Relaxed structures from a DFT study of the etch step HBr(g) → Br (on 1 Si) + H (on 1 N) (HBr splitting its H-Br bond, starting over Si and N) on bare β-Si3N4(10-10)

They can include metastable forms, forms that only their symmetry keeps from distorting, and reference structures, such as a clean host or a free molecule. Many lattices were held, and may come from another functional. Learned potentials proposed many of the starting structures, and made any amorphous part.

A slab (1 Br, 13 H, 48 N and 36 Si atoms), relaxed in r2SCAN+rVV10 with the first 48 atoms held:
98
Lattice="11.5584 0 0 -1.5723 11.451 0 0 0 22.5" pbc="T T F"
H 10.957 0.417 6
H 8.768 2.325 6
H 6.58 4.234 6
H 4.391 6.142 6
H 2.203 8.051 6
H 0.014 9.96 6
H 4.838 0.961 7.159
H 2.649 2.869 7.159
H 0.461 4.778 7.159
H 9.831 6.686 7.159
H 7.642 8.595 7.159
H 5.454 10.504 7.159
Si 10.872 0.317 7.477
Si 8.683 2.225 7.477
Si 6.495 4.134 7.477
Si 4.306 6.042 7.477
Si 2.118 7.951 7.477
Si -0.071 9.859 7.477
N 5.232 0.477 7.955
N 9.247 0.663 7.975
N 3.044 2.386 7.955
N 7.058 2.571 7.975
N 0.855 4.294 7.955
N 4.87 4.48 7.975
N 10.225 6.203 7.955
N 2.681 6.388 7.975
N 8.037 8.111 7.955
N 0.493 8.297 7.975
N 5.848 10.02 7.955
N 9.863 10.205 7.975
N 0.355 1.511 8.179
N 9.725 3.42 8.179
N 7.536 5.328 8.179
N 5.348 7.237 8.179
N 3.159 9.145 8.179
N 0.971 11.054 8.179
Si 1.998 1.187 8.629
Si -0.191 3.095 8.629
Si 9.18 5.003 8.629
Si 6.991 6.912 8.629
Si 4.803 8.82 8.629
Si 2.614 10.729 8.629
Si 6.138 1.516 8.997
Si 3.95 3.425 8.997
Si 1.761 5.333 8.997
Si -0.427 7.242 8.997
Si 8.943 9.15 8.997
Si 6.754 11.059 8.997
N 7.278 0.608 9.904
N 5.068 2.521 9.906
N 2.896 4.421 9.903
N 0.686 6.332 9.905
N 10.077 8.236 9.903
N 7.87 10.15 9.905
N 2.791 10.906 10.344
N -0.038 3.242 10.361
N 7.142 7.06 10.361
N 1.971 1.132 10.469
N 9.155 4.952 10.47
N 4.775 8.768 10.468
Si 3.469 0.541 11.393
Si 1.2 2.533 11.399
Si 10.65 4.377 11.398
Si 8.381 6.355 11.399
Si 6.269 8.196 11.398
Si 3.985 10.17 11.393
Si 7.379 0.748 11.65
Si 3.003 4.574 11.649
Si 10.2 8.387 11.649
Si 5.21 2.639 11.652
Si 0.836 6.47 11.652
Si 8.024 10.274 11.652
Si 8.079 3.725 11.824
Si 3.699 7.557 11.808
Si -0.66 11.357 11.81
N 6.971 2.468 11.872
N 2.597 6.292 11.866
N 9.783 10.105 11.867
N 9.098 0.486 12.013
N 4.72 4.304 12.012
N 0.346 8.122 12.029
Si 10.162 1.69 12.286
Si 5.78 5.512 12.285
N 5.234 7.067 12.348
N 3.012 9.005 12.337
N 0.87 10.873 12.338
N 0.22 1.36 12.351
N 4.262 1.543 12.381
N 9.617 3.247 12.352
N 2.069 3.47 12.38
N 7.397 5.183 12.354
N -0.102 5.365 12.382
N 9.252 7.29 12.378
N 7.075 9.183 12.384
N 4.866 11.098 12.378
Si 1.382 9.298 12.523
Br 1.261 9.139 15.114
H 2.193 10.226 15.19

A slab (1 Br, 13 H, 48 N and 36 Si atoms), relaxed in r2SCAN+rVV10 with the first 48 atoms held:
98
Lattice="11.5584 0 0 -1.5723 11.451 0 0 0 22.5" pbc="T T F"
H 10.957 0.417 6
H 8.768 2.325 6
H 6.58 4.234 6
H 4.391 6.142 6
H 2.203 8.051 6
H 0.014 9.96 6
H 4.838 0.961 7.159
H 2.649 2.869 7.159
H 0.461 4.778 7.159
H 9.831 6.686 7.159
H 7.642 8.595 7.159
H 5.454 10.504 7.159
Si 10.872 0.317 7.477
Si 8.683 2.225 7.477
Si 6.495 4.134 7.477
Si 4.306 6.042 7.477
Si 2.118 7.951 7.477
Si -0.071 9.859 7.477
N 5.232 0.477 7.955
N 9.247 0.663 7.975
N 3.044 2.386 7.955
N 7.058 2.571 7.975
N 0.855 4.294 7.955
N 4.87 4.48 7.975
N 10.225 6.203 7.955
N 2.681 6.388 7.975
N 8.037 8.111 7.955
N 0.493 8.297 7.975
N 5.848 10.02 7.955
N 9.863 10.205 7.975
N 0.355 1.511 8.179
N 9.725 3.42 8.179
N 7.536 5.328 8.179
N 5.348 7.237 8.179
N 3.159 9.145 8.179
N 0.971 11.054 8.179
Si 1.998 1.187 8.629
Si -0.191 3.095 8.629
Si 9.18 5.003 8.629
Si 6.991 6.912 8.629
Si 4.803 8.82 8.629
Si 2.614 10.729 8.629
Si 6.138 1.516 8.997
Si 3.95 3.425 8.997
Si 1.761 5.333 8.997
Si -0.427 7.242 8.997
Si 8.943 9.15 8.997
Si 6.754 11.059 8.997
N 7.265 0.593 9.908
N 5.075 2.527 9.9
N 2.905 4.431 9.898
N 0.688 6.333 9.897
N 10.078 8.239 9.894
N 7.863 10.145 9.906
N -0.026 3.25 10.359
N 7.142 7.067 10.364
N 2.776 10.872 10.354
N 1.986 1.141 10.47
N 9.161 4.96 10.471
N 4.722 8.747 10.503
Si 3.454 0.522 11.418
Si 1.216 2.541 11.399
Si 10.676 4.397 11.399
Si 8.405 6.373 11.4
Si 6.293 8.193 11.42
Si 4.004 10.221 11.364
Si 5.219 2.646 11.644
Si 3.015 4.596 11.638
Si 0.848 6.521 11.641
Si 10.252 8.409 11.636
Si 7.399 0.765 11.654
Si 8.042 10.285 11.652
Si 8.101 3.743 11.822
N 2.618 6.336 11.834
Si 3.743 7.567 11.779
Si -0.643 11.362 11.84
N 6.987 2.483 11.862
N 9.793 10.117 11.857
N 9.114 0.501 12.003
N 4.734 4.32 12.004
N 0.416 8.184 11.964
Si 10.179 1.707 12.292
Si 5.799 5.517 12.307
N 0.233 1.375 12.354
N 4.293 1.531 12.361
N 9.637 3.265 12.354
N 2.086 3.491 12.37
N 7.418 5.2 12.361
N -0.077 5.399 12.366
N 5.254 7.079 12.376
N 9.282 7.32 12.359
N 7.077 9.205 12.389
N 0.875 10.876 12.359
N 4.896 11.094 12.381
N 3.079 9.051 12.527
Si 1.296 9.307 12.851
H 3.57 9.227 13.415
Br 1.166 9.062 15.029

A slab (1 Br, 13 H, 48 N and 36 Si atoms), relaxed in r2SCAN+rVV10 with the first 48 atoms held:
98
Lattice="11.5584 0 0 -1.5723 11.451 0 0 0 22.5" pbc="T T F"
H 10.957 0.417 6
H 8.768 2.325 6
H 6.58 4.234 6
H 4.391 6.142 6
H 2.203 8.051 6
H 0.014 9.96 6
H 4.838 0.961 7.159
H 2.649 2.869 7.159
H 0.461 4.778 7.159
H 9.831 6.686 7.159
H 7.642 8.595 7.159
H 5.454 10.504 7.159
Si 10.872 0.317 7.477
Si 8.683 2.225 7.477
Si 6.495 4.134 7.477
Si 4.306 6.042 7.477
Si 2.118 7.951 7.477
Si -0.071 9.859 7.477
N 5.232 0.477 7.955
N 9.247 0.663 7.975
N 3.044 2.386 7.955
N 7.058 2.571 7.975
N 0.855 4.294 7.955
N 4.87 4.48 7.975
N 10.225 6.203 7.955
N 2.681 6.388 7.975
N 8.037 8.111 7.955
N 0.493 8.297 7.975
N 5.848 10.02 7.955
N 9.863 10.205 7.975
N 0.355 1.511 8.179
N 9.725 3.42 8.179
N 7.536 5.328 8.179
N 5.348 7.237 8.179
N 3.159 9.145 8.179
N 0.971 11.054 8.179
Si 1.998 1.187 8.629
Si -0.191 3.095 8.629
Si 9.18 5.003 8.629
Si 6.991 6.912 8.629
Si 4.803 8.82 8.629
Si 2.614 10.729 8.629
Si 6.138 1.516 8.997
Si 3.95 3.425 8.997
Si 1.761 5.333 8.997
Si -0.427 7.242 8.997
Si 8.943 9.15 8.997
Si 6.754 11.059 8.997
N 7.281 0.611 9.9
N 5.071 2.524 9.903
N 2.897 4.423 9.902
N 0.681 6.322 9.896
N 10.068 8.229 9.894
N 7.871 10.151 9.904
N -0.032 3.25 10.365
N 7.149 7.067 10.364
N 2.787 10.9 10.35
N 1.972 1.127 10.478
N 9.161 4.961 10.477
N 4.77 8.767 10.478
Si 3.475 0.541 11.407
Si 1.207 2.539 11.405
Si 10.662 4.39 11.407
Si 8.391 6.369 11.407
Si 6.272 8.202 11.403
Si 3.984 10.175 11.407
Si 7.388 0.758 11.645
Si 5.219 2.646 11.648
Si 3.012 4.583 11.646
Si 0.848 6.484 11.628
Si 10.21 8.402 11.626
Si 8.031 10.284 11.648
Si 8.091 3.739 11.825
Si 3.707 7.57 11.818
Si -0.647 11.367 11.819
N 6.982 2.48 11.864
N 2.604 6.303 11.855
N 0.363 8.143 11.947
N 9.792 10.115 11.854
N 9.108 0.497 12.004
N 4.73 4.314 12.004
Si 10.171 1.701 12.29
Si 5.789 5.521 12.29
N 0.227 1.369 12.36
N 4.271 1.555 12.377
N 9.629 3.261 12.361
N 2.07 3.487 12.379
N 7.409 5.196 12.364
N -0.096 5.397 12.385
N 5.242 7.075 12.357
N 9.277 7.304 12.382
N 3.017 9.012 12.369
N 7.09 9.186 12.382
N 0.876 10.878 12.368
N 4.883 11.104 12.373
Si 1.382 9.298 12.53
H -0.033 7.651 14.54
Br 0.866 8.672 15.025

A slab (1 Br, 13 H, 48 N and 36 Si atoms), relaxed in r2SCAN+rVV10 with the first 48 atoms held:
98
Lattice="11.5584 0 0 -1.5723 11.451 0 0 0 22.5" pbc="T T F"
H 10.957 0.417 6
H 8.768 2.325 6
H 6.58 4.234 6
H 4.391 6.142 6
H 2.203 8.051 6
H 0.014 9.96 6
H 4.838 0.961 7.159
H 2.649 2.869 7.159
H 0.461 4.778 7.159
H 9.831 6.686 7.159
H 7.642 8.595 7.159
H 5.454 10.504 7.159
Si 10.872 0.317 7.477
Si 8.683 2.225 7.477
Si 6.495 4.134 7.477
Si 4.306 6.042 7.477
Si 2.118 7.951 7.477
Si -0.071 9.859 7.477
N 5.232 0.477 7.955
N 9.247 0.663 7.975
N 3.044 2.386 7.955
N 7.058 2.571 7.975
N 0.855 4.294 7.955
N 4.87 4.48 7.975
N 10.225 6.203 7.955
N 2.681 6.388 7.975
N 8.037 8.111 7.955
N 0.493 8.297 7.975
N 5.848 10.02 7.955
N 9.863 10.205 7.975
N 0.355 1.511 8.179
N 9.725 3.42 8.179
N 7.536 5.328 8.179
N 5.348 7.237 8.179
N 3.159 9.145 8.179
N 0.971 11.054 8.179
Si 1.998 1.187 8.629
Si -0.191 3.095 8.629
Si 9.18 5.003 8.629
Si 6.991 6.912 8.629
Si 4.803 8.82 8.629
Si 2.614 10.729 8.629
Si 6.138 1.516 8.997
Si 3.95 3.425 8.997
Si 1.761 5.333 8.997
Si -0.427 7.242 8.997
Si 8.943 9.15 8.997
Si 6.754 11.059 8.997
N 7.278 0.608 9.903
N 5.068 2.521 9.906
N 2.896 4.421 9.903
N 0.686 6.332 9.905
N 10.077 8.236 9.902
N 7.87 10.151 9.905
N 2.791 10.905 10.345
N -0.037 3.243 10.361
N 7.142 7.061 10.361
N 1.971 1.133 10.47
N 9.154 4.952 10.471
N 4.774 8.768 10.47
Si 3.47 0.542 11.394
Si 1.201 2.535 11.4
Si 10.652 4.378 11.399
Si 8.381 6.356 11.4
Si 6.269 8.196 11.399
Si 3.985 10.17 11.394
Si 7.381 0.75 11.649
Si 3.004 4.575 11.649
Si 10.2 8.388 11.648
Si 5.211 2.639 11.652
Si 0.837 6.471 11.651
Si 8.024 10.275 11.651
Si 8.081 3.727 11.823
Si 3.699 7.558 11.809
Si -0.659 11.359 11.809
N 6.972 2.47 11.871
N 2.597 6.293 11.866
N 9.783 10.106 11.866
N 9.099 0.487 12.012
N 4.721 4.305 12.011
N 0.347 8.123 12.024
Si 10.163 1.691 12.286
Si 5.781 5.513 12.285
N 5.235 7.068 12.349
N 3.013 9.006 12.341
N 0.87 10.874 12.338
N 0.22 1.362 12.351
N 4.265 1.543 12.381
N 9.618 3.248 12.353
N 2.071 3.471 12.381
N 7.398 5.184 12.355
N -0.101 5.368 12.382
N 9.252 7.292 12.379
N 7.075 9.185 12.383
N 4.868 11.099 12.377
Si 1.382 9.299 12.52
Br 1.203 9.106 15.105
H 2.144 10.178 15.25

A slab (1 Br, 13 H, 48 N and 36 Si atoms), relaxed in r2SCAN+rVV10 with the first 48 atoms held:
98
Lattice="11.5584 0 0 -1.5723 11.451 0 0 0 22.5" pbc="T T F"
H 10.957 0.417 6
H 8.768 2.325 6
H 6.58 4.234 6
H 4.391 6.142 6
H 2.203 8.051 6
H 0.014 9.96 6
H 4.838 0.961 7.159
H 2.649 2.869 7.159
H 0.461 4.778 7.159
H 9.831 6.686 7.159
H 7.642 8.595 7.159
H 5.454 10.504 7.159
Si 10.872 0.317 7.477
Si 8.683 2.225 7.477
Si 6.495 4.134 7.477
Si 4.306 6.042 7.477
Si 2.118 7.951 7.477
Si -0.071 9.859 7.477
N 5.232 0.477 7.955
N 9.247 0.663 7.975
N 3.044 2.386 7.955
N 7.058 2.571 7.975
N 0.855 4.294 7.955
N 4.87 4.48 7.975
N 10.225 6.203 7.955
N 2.681 6.388 7.975
N 8.037 8.111 7.955
N 0.493 8.297 7.975
N 5.848 10.02 7.955
N 9.863 10.205 7.975
N 0.355 1.511 8.179
N 9.725 3.42 8.179
N 7.536 5.328 8.179
N 5.348 7.237 8.179
N 3.159 9.145 8.179
N 0.971 11.054 8.179
Si 1.998 1.187 8.629
Si -0.191 3.095 8.629
Si 9.18 5.003 8.629
Si 6.991 6.912 8.629
Si 4.803 8.82 8.629
Si 2.614 10.729 8.629
Si 6.138 1.516 8.997
Si 3.95 3.425 8.997
Si 1.761 5.333 8.997
Si -0.427 7.242 8.997
Si 8.943 9.15 8.997
Si 6.754 11.059 8.997
N 7.281 0.611 9.9
N 5.071 2.524 9.903
N 2.897 4.422 9.902
N 0.681 6.322 9.897
N 10.068 8.229 9.895
N 7.871 10.151 9.904
N 2.787 10.901 10.35
N -0.033 3.249 10.364
N 7.148 7.066 10.364
N 1.972 1.129 10.477
N 9.162 4.961 10.475
N 4.77 8.768 10.477
Si 3.474 0.541 11.405
Si 1.207 2.538 11.404
Si 10.661 4.389 11.405
Si 8.391 6.368 11.406
Si 6.272 8.202 11.403
Si 3.983 10.175 11.406
Si 7.387 0.757 11.645
Si 5.218 2.646 11.648
Si 3.011 4.582 11.647
Si 0.847 6.482 11.631
Si 10.209 8.401 11.628
Si 8.029 10.283 11.649
Si 8.089 3.737 11.826
Si 3.705 7.569 11.819
Si -0.649 11.366 11.819
N 6.981 2.479 11.865
N 2.603 6.302 11.857
N 9.791 10.114 11.856
N 9.106 0.496 12.005
N 4.729 4.314 12.005
N 0.361 8.141 11.953
Si 10.17 1.7 12.289
Si 5.789 5.521 12.288
N 0.226 1.368 12.359
N 4.268 1.555 12.377
N 9.628 3.259 12.36
N 2.07 3.485 12.379
N 7.408 5.195 12.363
N -0.095 5.392 12.385
N 5.241 7.075 12.357
N 9.276 7.302 12.382
N 3.016 9.012 12.368
N 7.088 9.186 12.383
N 0.875 10.878 12.365
N 4.878 11.105 12.373
Si 1.382 9.299 12.53
H -0.042 7.694 14.57
Br 0.87 8.711 15.033

A slab (1 Br, 13 H, 48 N and 36 Si atoms), relaxed in r2SCAN+rVV10 with the first 48 atoms held:
98
Lattice="11.5584 0 0 -1.5723 11.451 0 0 0 22.5" pbc="T T F"
H 10.957 0.417 6
H 8.768 2.325 6
H 6.58 4.234 6
H 4.391 6.142 6
H 2.203 8.051 6
H 0.014 9.96 6
H 4.838 0.961 7.159
H 2.649 2.869 7.159
H 0.461 4.778 7.159
H 9.831 6.686 7.159
H 7.642 8.595 7.159
H 5.454 10.504 7.159
Si 10.872 0.317 7.477
Si 8.683 2.225 7.477
Si 6.495 4.134 7.477
Si 4.306 6.042 7.477
Si 2.118 7.951 7.477
Si -0.071 9.859 7.477
N 5.232 0.477 7.955
N 9.247 0.663 7.975
N 3.044 2.386 7.955
N 7.058 2.571 7.975
N 0.855 4.294 7.955
N 4.87 4.48 7.975
N 10.225 6.203 7.955
N 2.681 6.388 7.975
N 8.037 8.111 7.955
N 0.493 8.297 7.975
N 5.848 10.02 7.955
N 9.863 10.205 7.975
N 0.355 1.511 8.179
N 9.725 3.42 8.179
N 7.536 5.328 8.179
N 5.348 7.237 8.179
N 3.159 9.145 8.179
N 0.971 11.054 8.179
Si 1.998 1.187 8.629
Si -0.191 3.095 8.629
Si 9.18 5.003 8.629
Si 6.991 6.912 8.629
Si 4.803 8.82 8.629
Si 2.614 10.729 8.629
Si 6.138 1.516 8.997
Si 3.95 3.425 8.997
Si 1.761 5.333 8.997
Si -0.427 7.242 8.997
Si 8.943 9.15 8.997
Si 6.754 11.059 8.997
N 7.264 0.6 9.92
N 5.076 2.53 9.904
N 2.897 4.429 9.922
N 0.687 6.325 9.921
N 10.069 8.229 9.907
N 7.878 10.158 9.919
N 2.804 10.895 10.344
N -0.047 3.218 10.357
N 7.109 7.044 10.366
N 4.89 8.896 10.383
N 1.993 1.132 10.45
N 9.122 4.921 10.475
Si 6.205 8.196 11.346
Si 3.931 10.04 11.308
Si 3.434 0.487 11.405
Si 1.183 2.469 11.378
Si 10.632 4.338 11.394
Si 8.354 6.346 11.401
Si 7.397 0.778 11.626
Si 5.19 2.613 11.65
Si 2.959 4.502 11.68
Si 0.768 6.464 11.688
Si 10.214 8.359 11.666
Si 7.999 10.225 11.669
Si 8.072 3.719 11.8
N 6.957 2.454 11.881
N 9.741 10.056 11.918
Si -0.685 11.281 11.886
N 4.687 4.266 12.04
N 2.504 6.183 12.023
N 0.347 8.12 12.034
N 9.058 0.444 12.07
Si 3.563 7.419 12.171
N 0.187 1.309 12.329
Si 10.139 1.651 12.308
N 9.594 3.204 12.335
N 7.369 5.163 12.342
Si 5.754 5.479 12.261
N 5.186 7.039 12.33
N 0.857 10.822 12.327
N 4.864 11.034 12.332
N 4.321 1.452 12.359
N 2.054 3.369 12.389
N -0.166 5.338 12.389
N 9.207 7.296 12.371
N 2.997 8.964 12.35
N 6.971 9.182 12.386
Si 1.331 9.252 12.82
H 5.36 10.494 13.041
Br 1.24 9.048 15.012
